Relaxed point defects in Pb2SbI (R-3m)

Each is one defect in a periodic cell, named by the atoms that it adds and removes. Nearby atoms may have rearranged, and its site needn't be the most stable one. Unless it was free, the lattice is the bulk crystal's, which may come from another functional.

One interstitial Tl atom (I23Pb46Sb23Tl, charge +1), relaxed in r2SCAN+rVV10:
93
Lattice="0 2.6566 15.5255 13.8042 -2.6566 7.7628 11.5035 11.9548 0" pbc="T T T"
Sb 0.045 0.032 0.068
Pb 2.347 1.381 1.702
Pb 11.508 9.29 1.676
I 11.511 6.615 3.849
I 4.633 2.659 3.879
I 9.21 2.683 3.864
I 6.908 6.636 3.854
I 13.831 10.616 3.86
Pb 9.207 7.912 6.029
Pb 13.877 7.928 6.037
Pb 11.517 11.93 6.048
Pb 4.682 -0.019 6.079
Pb 6.922 3.97 6.117
Pb 11.521 3.958 6.09
Pb 16.138 3.964 6.088
Pb 18.433 7.949 6.126
Pb 9.205 0.041 6.177
Sb 2.314 1.311 7.682
Sb 4.591 5.311 7.743
Sb 9.202 5.313 7.735
Sb 13.803 5.313 7.722
Sb 11.509 9.262 7.662
Sb 16.128 9.286 7.714
Sb 6.857 1.35 7.8
Sb 11.503 1.353 7.8
Sb 16.135 1.35 7.791
Sb 18.401 5.305 7.772
Sb 20.69 9.326 7.786
Pb 9.165 10.452 9.24
Pb 13.798 10.6 9.299
Pb 11.486 -1.283 9.44
Pb 4.538 2.667 9.405
Pb 9.176 2.694 9.417
Pb 13.803 2.694 9.403
Pb 18.404 2.672 9.421
Pb 11.488 6.638 9.363
Pb 20.665 6.648 9.42
Pb 6.872 6.654 9.372
Pb 16.075 6.656 9.377
Pb 18.345 10.655 9.433
I 9.172 0.005 11.629
I 13.818 0.002 11.618
I 2.248 3.982 11.63
I 6.861 4 11.63
I 11.463 3.987 11.596
I 16.094 3.98 11.616
I 9.195 7.979 11.628
I 13.784 7.968 11.604
I 18.372 7.965 11.609
I 22.996 7.965 11.616
I 16.109 11.961 11.62
I 11.87 11.787 11.693
Pb 11.52 1.314 13.823
Pb 16.142 1.328 13.828
Pb 6.874 1.359 13.825
Pb 18.36 5.244 13.79
Pb 13.759 5.332 13.773
Pb 9.184 5.358 13.832
Pb 16.041 9.291 13.813
Pb 20.7 9.284 13.805
Pb 4.606 5.301 13.871
Pb 6.914 9.268 13.912
Pb 11.517 9.323 13.887
Pb 13.842 13.298 13.926
Sb 13.802 2.68 15.436
Sb 16.031 6.598 15.403
Sb 20.667 6.603 15.418
Sb 18.366 10.61 15.436
Sb 22.998 10.602 15.441
Sb 9.204 2.669 15.453
Sb 6.893 6.605 15.535
Sb 11.485 6.668 15.464
Sb 13.812 10.628 15.547
Sb 4.631 2.665 15.565
Sb 9.202 10.6 15.558
Pb 13.917 0.095 17.015
Pb 18.315 7.926 17.035
Pb 20.528 12.031 17.015
Pb 11.487 4.041 17.083
Pb 16.077 4.009 17.137
Pb 13.789 7.943 17.139
Pb 6.926 3.984 17.177
Pb 9.192 7.921 17.175
Pb 16.099 11.951 17.175
Tl 22.947 10.665 18.74
I 13.828 5.336 19.386
I 18.381 5.253 19.373
I 20.289 8.989 19.395
I 16.091 9.27 19.369
I 18.449 13.252 19.413
I 11.507 1.802 19.501
Pb 13.84 2.678 21.689
Pb 23.049 10.636 21.92
